Relaxed structures: P63/mmc LiNbO2(0001) on I-42d CuInSe2(103)

8 cells of LiNbO2(0001) on 1 of CuInSe2(103), with [2-1-10] along [010]; the film is strained by +4.1% and −0.1% in the plane and −0.5% along its normal. The learned potential PET-MAD placed the film on the substrate, for up to three pairs of terminations. DFT then relaxed up to 6 Å on each side of the interface, with the rest of the substrate held and the rest of the film rigid, and the same atoms of each slab alone.

The interface (14 Cu, 14 In, 32 Li, 32 Nb, 64 O and 28 Se atoms), relaxed in r2SCAN+rVV10:
184
Lattice="5.7861 0 0 -2.893 10.4423 0 0 0 57.6" pbc="T T F"
Se 1.65 6.345 7.109
Se 1.608 2.144 7.932
In 0.486 4.49 8.168
Se -1.49 8.426 8.835
In 0.384 0.287 9.161
Cu 2.697 6.506 9.207
Se 4.181 4.542 9.726
Cu 2.765 2.543 10.007
Se 4.184 0.664 10.717
In -0.015 8.8 10.925
Se 1.637 6.852 11.372
In -0.037 4.88 11.778
Se 1.446 2.746 12.052
Cu -0.003 0.86 12.528
Se -1.621 9.291 12.971
Cu 2.893 7.282 13.373
Se -1.446 5.418 13.873
In 2.893 3.263 14.178
Se 4.514 1.254 14.58
In 0 9.687 14.982
Se 1.446 7.532 15.287
Cu 0 5.668 15.787
Se 1.272 3.658 16.189
Cu 0 1.649 16.591
Se -1.446 10.227 17.09
In 2.893 8.072 17.395
Se -1.272 6.063 17.797
In 2.893 4.053 18.2
Se 4.34 1.898 18.505
Cu 2.893 0.034 19.004
Se 1.272 8.467 19.406
Cu 0 6.458 19.808
Se 1.446 4.593 20.308
In 0 2.439 20.613
Se 1.621 0.429 21.015
In 2.893 8.862 21.417
Se -1.446 6.707 21.722
Cu 2.893 4.843 22.221
Se 4.165 2.834 22.623
Cu 2.893 0.824 23.026
Se 1.446 9.402 23.525
In 0 7.248 23.83
Se 1.631 5.247 24.219
In 0.005 3.267 24.625
Se 1.428 1.086 24.875
Cu 2.973 9.614 25.471
Se -1.645 7.562 25.794
Cu 2.644 5.742 26.374
Se 4.281 3.886 26.667
In 3.04 1.61 26.896
Se 1.523 9.921 27.38
Cu 0.473 4.05 27.962
Cu -2.099 10.384 28.061
In -0.529 8.229 28.215
Se 1.337 6.179 28.348
Se 1.44 2.072 28.857
Li -0.056 0.595 30.521
Li 2.78 0.592 30.497
Li -0.008 5.715 30.509
Li 2.757 5.802 30.472
O 1.383 4.916 31.64
O 4.273 4.928 31.605
O -1.515 10.161 31.626
O 1.376 10.167 31.608
O -0.073 2.213 31.712
O 2.836 2.213 31.725
O -0.065 7.425 31.672
O 2.826 7.429 31.678
Nb -0.067 3.989 32.886
Nb 2.828 3.99 32.885
Nb -1.513 6.618 32.925
Nb 1.38 6.618 32.934
Nb -0.069 9.211 32.866
Nb 2.825 9.209 32.866
Nb 1.38 1.4 32.955
Nb 4.271 1.395 32.956
O -0.068 2.27 34.245
O 2.828 2.271 34.249
O 1.381 4.859 34.208
O 4.274 4.861 34.201
O -0.068 7.495 34.217
O 2.828 7.495 34.218
O -1.514 10.067 34.203
O 1.38 10.065 34.198
Li -0.064 0.465 35.482
Li 2.825 0.467 35.483
Li 1.381 3.112 35.475
Li 4.273 3.107 35.477
Li -0.066 5.694 35.476
Li 2.827 5.694 35.476
Li -1.513 8.334 35.461
Li 1.38 8.335 35.462
O 1.38 1.305 36.761
O 4.273 1.305 36.761
O -0.066 3.916 36.761
O 2.827 3.916 36.761
O -1.513 6.526 36.761
O 1.38 6.526 36.761
O -0.066 9.137 36.761
O 2.827 9.137 36.761
Nb -0.066 2.183 38.074
Nb 2.827 2.183 38.074
Nb 1.381 4.793 38.074
Nb 4.274 4.793 38.074
Nb -0.066 7.404 38.074
Nb 2.827 7.404 38.074
Nb -1.512 10.014 38.074
Nb 1.381 10.014 38.074
O 1.381 1.309 39.388
O 4.274 1.309 39.388
O -0.066 3.92 39.388
O 2.827 3.92 39.388
O -1.512 6.53 39.388
O 1.381 6.53 39.388
O -0.066 9.141 39.388
O 2.827 9.141 39.388
Li -0.065 0.453 40.653
Li 2.828 0.453 40.653
Li 1.382 3.064 40.653
Li 4.275 3.064 40.653
Li -0.065 5.674 40.653
Li 2.828 5.674 40.653
Li -1.511 8.285 40.653
Li 1.382 8.285 40.653
O -0.063 2.209 41.921
O 2.83 2.209 41.921
O 1.384 4.819 41.921
O 4.277 4.819 41.921
O -0.063 7.43 41.921
O 2.83 7.43 41.921
O -1.509 10.041 41.921
O 1.384 10.041 41.921
Nb 1.383 1.331 43.233
Nb 4.276 1.331 43.233
Nb -0.063 3.941 43.233
Nb 2.83 3.941 43.233
Nb -1.51 6.552 43.233
Nb 1.383 6.552 43.233
Nb -0.063 9.162 43.233
Nb 2.83 9.162 43.233
O -0.063 2.205 44.544
O 2.83 2.205 44.544
O 1.383 4.816 44.544
O 4.277 4.816 44.544
O -0.063 7.426 44.544
O 2.83 7.426 44.544
O -1.51 10.037 44.544
O 1.383 10.037 44.544
Li -0.061 0.417 45.816
Li 2.832 0.417 45.816
Li 1.388 3.062 45.803
Li 4.281 3.062 45.803
Li -0.061 5.638 45.816
Li 2.832 5.638 45.816
Li -1.505 8.284 45.803
Li 1.388 8.284 45.803
O 1.38 1.252 47.038
O 4.274 1.252 47.038
O -1.512 6.473 47.038
O 1.381 6.473 47.038
O -0.066 3.911 47.08
O 2.827 3.911 47.08
O -0.066 9.132 47.08
O 2.827 9.132 47.08
Nb -0.065 2.139 48.331
Nb 2.828 2.139 48.331
Nb -0.065 7.361 48.331
Nb 2.828 7.361 48.331
Nb 1.381 4.784 48.412
Nb 4.274 4.784 48.412
Nb -1.512 10.005 48.412
Nb 1.381 10.005 48.412
O 1.381 1.318 49.639
O 4.274 1.318 49.639
O -1.512 6.539 49.639
O 1.381 6.539 49.639
O -0.065 3.846 49.718
O 2.829 3.846 49.718
O -0.065 9.067 49.718
O 2.828 9.067 49.718
Li 1.383 2.959 50.531
Li 4.276 2.959 50.531
Li -1.51 8.18 50.531
Li 1.383 8.18 50.531

The strained slab of P63/mmc LiNbO2(0001) alone (32 Li, 32 Nb and 64 O atoms), relaxed in r2SCAN+rVV10:
128
Lattice="5.7861 0 0 -2.893 10.4423 0 0 0 33.6" pbc="T T F"
Li -0.068 0.572 6.865
Li 2.825 0.572 6.865
Li -0.068 5.793 6.865
Li 2.825 5.793 6.865
O 1.379 4.931 7.714
O 4.272 4.931 7.714
O -1.514 10.152 7.714
O 1.379 10.152 7.714
O -0.068 2.216 7.793
O 2.825 2.216 7.793
O -0.068 7.437 7.793
O 2.825 7.437 7.793
Nb -0.067 3.99 9.021
Nb 2.826 3.99 9.021
Nb -0.067 9.211 9.021
Nb 2.826 9.211 9.021
Nb 1.379 1.404 9.092
Nb 4.272 1.404 9.092
Nb -1.514 6.625 9.092
Nb 1.379 6.625 9.092
O -0.067 2.282 10.383
O 2.826 2.282 10.383
O 1.379 4.855 10.351
O 4.272 4.855 10.351
O -0.068 7.504 10.383
O 2.826 7.503 10.383
O -1.514 10.076 10.351
O 1.379 10.076 10.351
Li -0.067 0.469 11.638
Li 2.826 0.47 11.638
Li 1.38 3.115 11.628
Li 4.273 3.115 11.628
Li -0.067 5.691 11.638
Li 2.826 5.691 11.638
Li -1.514 8.336 11.628
Li 1.379 8.336 11.628
O 1.38 1.321 12.909
O 4.273 1.321 12.909
O -0.067 3.932 12.909
O 2.826 3.932 12.909
O -1.513 6.542 12.909
O 1.38 6.542 12.909
O -0.067 9.153 12.909
O 2.826 9.153 12.909
Nb -0.066 2.199 14.222
Nb 2.827 2.199 14.222
Nb 1.381 4.809 14.222
Nb 4.274 4.809 14.222
Nb -0.066 7.42 14.222
Nb 2.827 7.42 14.222
Nb -1.512 10.03 14.222
Nb 1.381 10.03 14.222
O 1.381 1.325 15.536
O 4.274 1.325 15.536
O -0.066 3.936 15.536
O 2.827 3.936 15.536
O -1.512 6.546 15.536
O 1.381 6.546 15.536
O -0.066 9.157 15.536
O 2.827 9.157 15.536
Li -0.065 0.469 16.8
Li 2.828 0.469 16.8
Li 1.382 3.08 16.8
Li 4.275 3.08 16.8
Li -0.065 5.69 16.8
Li 2.828 5.69 16.8
Li -1.511 8.301 16.8
Li 1.382 8.301 16.8
O -0.063 2.225 18.069
O 2.83 2.225 18.069
O 1.384 4.835 18.069
O 4.277 4.835 18.069
O -0.063 7.446 18.069
O 2.83 7.446 18.069
O -1.509 10.056 18.069
O 1.384 10.056 18.069
Nb 1.383 1.346 19.38
Nb 4.276 1.346 19.38
Nb -0.064 3.957 19.38
Nb 2.829 3.957 19.38
Nb -1.51 6.568 19.38
Nb 1.383 6.568 19.38
Nb -0.064 9.178 19.38
Nb 2.829 9.178 19.38
O -0.063 2.221 20.692
O 2.83 2.221 20.692
O 1.383 4.831 20.692
O 4.276 4.831 20.692
O -0.063 7.442 20.692
O 2.83 7.442 20.692
O -1.51 10.053 20.692
O 1.383 10.053 20.692
Li -0.061 0.433 21.964
Li 2.832 0.433 21.964
Li 1.388 3.078 21.951
Li 4.281 3.078 21.951
Li -0.061 5.654 21.964
Li 2.832 5.654 21.964
Li -1.505 8.299 21.951
Li 1.388 8.299 21.951
O 1.38 1.268 23.185
O 4.273 1.268 23.185
O -0.066 3.927 23.227
O 2.827 3.927 23.227
O -1.513 6.489 23.185
O 1.38 6.489 23.185
O -0.066 9.148 23.227
O 2.827 9.148 23.227
Nb -0.065 2.155 24.479
Nb 2.828 2.155 24.479
Nb -0.065 7.376 24.479
Nb 2.828 7.376 24.479
Nb 1.381 4.8 24.56
Nb 4.274 4.8 24.56
Nb -1.512 10.021 24.56
Nb 1.381 10.021 24.56
O 1.381 1.333 25.787
O 4.274 1.333 25.787
O -1.512 6.555 25.787
O 1.381 6.555 25.787
O -0.065 3.862 25.865
O 2.828 3.862 25.865
O -0.065 9.083 25.865
O 2.828 9.083 25.865
Li 1.382 2.975 26.678
Li 4.276 2.975 26.678
Li -1.511 8.196 26.678
Li 1.382 8.196 26.678

The interface (14 Cu, 14 In, 32 Li, 32 Nb, 64 O and 28 Se atoms), relaxed in r2SCAN+rVV10:
184
Lattice="5.7861 0 0 -2.893 10.4423 0 0 0 57.6" pbc="T T F"
Se 4.511 4.413 7.111
Se 4.524 0.731 7.906
Cu 2.993 5.796 7.976
Cu 3.323 2.751 8.322
In 0.45 9.316 9.051
Se 1.503 6.925 9.227
In -0.106 4.821 9.348
Se 1.427 2.701 9.754
Cu 5.545 0.83 10.059
Se -1.619 9.345 10.619
Cu 2.996 7.281 11.11
Se -1.421 5.368 11.563
In 2.863 3.25 11.847
Se 4.518 1.246 12.233
In 0 9.687 12.669
Se 1.446 7.532 12.974
Cu 0 5.668 13.473
Se 1.272 3.658 13.876
Cu 0 1.649 14.278
Se -1.446 10.227 14.777
In 2.893 8.072 15.082
Se -1.272 6.063 15.484
In 2.893 4.053 15.886
Se 4.34 1.898 16.191
Cu 2.893 0.034 16.691
Se 1.272 8.467 17.093
Cu 0 6.458 17.495
Se 1.446 4.593 17.994
In 0 2.439 18.299
Se 1.621 0.429 18.701
In 2.893 8.862 19.104
Se -1.446 6.707 19.409
Cu 2.893 4.843 19.908
Se 4.165 2.834 20.31
Cu 2.893 0.824 20.712
Se 1.446 9.402 21.212
In 0 7.248 21.517
Se 1.621 5.238 21.919
In 0 3.229 22.321
Se 1.446 1.074 22.626
Cu 2.893 9.652 23.126
Se -1.621 7.643 23.528
Cu 2.922 5.626 23.925
Se 4.344 3.749 24.43
In 2.899 1.58 24.737
Se 1.62 10.007 25.089
In -0.043 8.002 25.614
Se 1.48 5.91 25.798
Cu 0.038 4.087 26.326
Se 1.321 2.059 26.778
Cu -2.724 10.376 27.038
Se -1.46 8.451 27.728
Se -1.272 4.599 28.306
In 2.36 6.622 28.284
In 3.411 2.31 28.394
Se 4.338 0.063 28.783
Li 0.08 8.713 30.043
Li 0.427 5.057 30.425
Li -2.505 10.383 30.455
Li 3.382 5.079 30.57
O 0.475 1.517 31.644
O -0.972 4.232 31.638
O 1.916 4.233 31.592
O -0.983 9.391 31.591
O 3.364 1.58 31.692
O 3.375 6.731 31.682
O 0.459 6.762 31.654
O 1.939 9.389 31.661
Nb 1.932 0.695 32.876
Nb 4.801 0.695 32.886
Nb 0.474 3.284 32.859
Nb 3.364 3.293 32.876
Nb -0.969 5.913 32.938
Nb 1.913 5.921 32.92
Nb 0.481 8.522 32.887
Nb 3.365 8.494 32.878
O 0.476 1.559 34.185
O 3.363 1.563 34.202
O -0.968 4.15 34.199
O 1.913 4.154 34.188
O 0.474 6.793 34.222
O 3.366 6.785 34.225
O -0.975 9.391 34.178
O 1.927 9.39 34.197
Li 1.917 2.398 35.446
Li 4.816 2.404 35.446
Li -2.419 10.231 35.443
Li 0.476 4.985 35.466
Li 3.365 4.995 35.466
Li -0.972 7.632 35.463
Li 1.921 7.633 35.462
Li 0.476 10.234 35.452
O 1.92 0.606 36.745
O 4.814 0.606 36.745
O 0.474 3.216 36.745
O 3.367 3.216 36.745
O -0.973 5.827 36.745
O 1.92 5.827 36.745
O 0.474 8.437 36.745
O 3.367 8.437 36.745
Nb 0.475 1.483 38.058
Nb 3.368 1.483 38.058
Nb -0.972 4.094 38.058
Nb 1.921 4.094 38.058
Nb 0.475 6.704 38.058
Nb 3.368 6.704 38.058
Nb -0.972 9.315 38.058
Nb 1.921 9.315 38.058
O 1.921 0.61 39.371
O 4.814 0.61 39.371
O 0.475 3.22 39.371
O 3.368 3.22 39.371
O -0.972 5.831 39.371
O 1.921 5.831 39.371
O 0.475 8.441 39.371
O 3.368 8.441 39.371
Li 1.922 2.364 40.636
Li 4.816 2.364 40.636
Li 0.476 4.975 40.636
Li 3.369 4.975 40.636
Li -0.971 7.585 40.636
Li 1.922 7.585 40.636
Li -2.417 10.196 40.636
Li 0.476 10.196 40.636
O 0.478 1.509 41.905
O 3.371 1.509 41.905
O -0.969 4.12 41.905
O 1.924 4.12 41.905
O 0.478 6.731 41.905
O 3.371 6.731 41.905
O -0.969 9.341 41.905
O 1.924 9.341 41.905
Nb 1.924 0.631 43.216
Nb 4.817 0.631 43.216
Nb 0.477 3.242 43.216
Nb 3.37 3.242 43.216
Nb -0.969 5.852 43.216
Nb 1.924 5.852 43.216
Nb 0.477 8.463 43.216
Nb 3.37 8.463 43.216
O 0.477 1.506 44.527
O 3.371 1.506 44.527
O -0.969 4.116 44.527
O 1.924 4.116 44.527
O 0.478 6.727 44.527
O 3.37 6.727 44.527
O -0.969 9.337 44.527
O 1.924 9.337 44.527
Li 1.929 2.363 45.787
Li 4.822 2.363 45.787
Li 0.479 4.939 45.799
Li 3.372 4.939 45.799
Li -0.964 7.584 45.787
Li 1.929 7.584 45.787
Li -2.414 10.16 45.799
Li 0.479 10.16 45.799
O 1.921 0.552 47.021
O 4.814 0.552 47.021
O -0.972 5.774 47.021
O 1.921 5.774 47.021
O 0.475 3.212 47.063
O 3.368 3.212 47.063
O 0.475 8.433 47.063
O 3.368 8.433 47.063
Nb 0.476 1.44 48.314
Nb 3.369 1.44 48.314
Nb 0.476 6.661 48.314
Nb 3.369 6.661 48.314
Nb -0.972 4.084 48.395
Nb 1.921 4.084 48.395
Nb -0.972 9.306 48.395
Nb 1.921 9.306 48.395
O 1.922 0.618 49.622
O 4.815 0.618 49.622
O -0.971 5.839 49.622
O 1.922 5.839 49.622
O 0.476 3.146 49.701
O 3.369 3.146 49.701
O 0.476 8.367 49.701
O 3.369 8.367 49.701
Li 1.923 2.259 50.514
Li 4.816 2.259 50.514
Li -0.97 7.481 50.514
Li 1.923 7.481 50.514
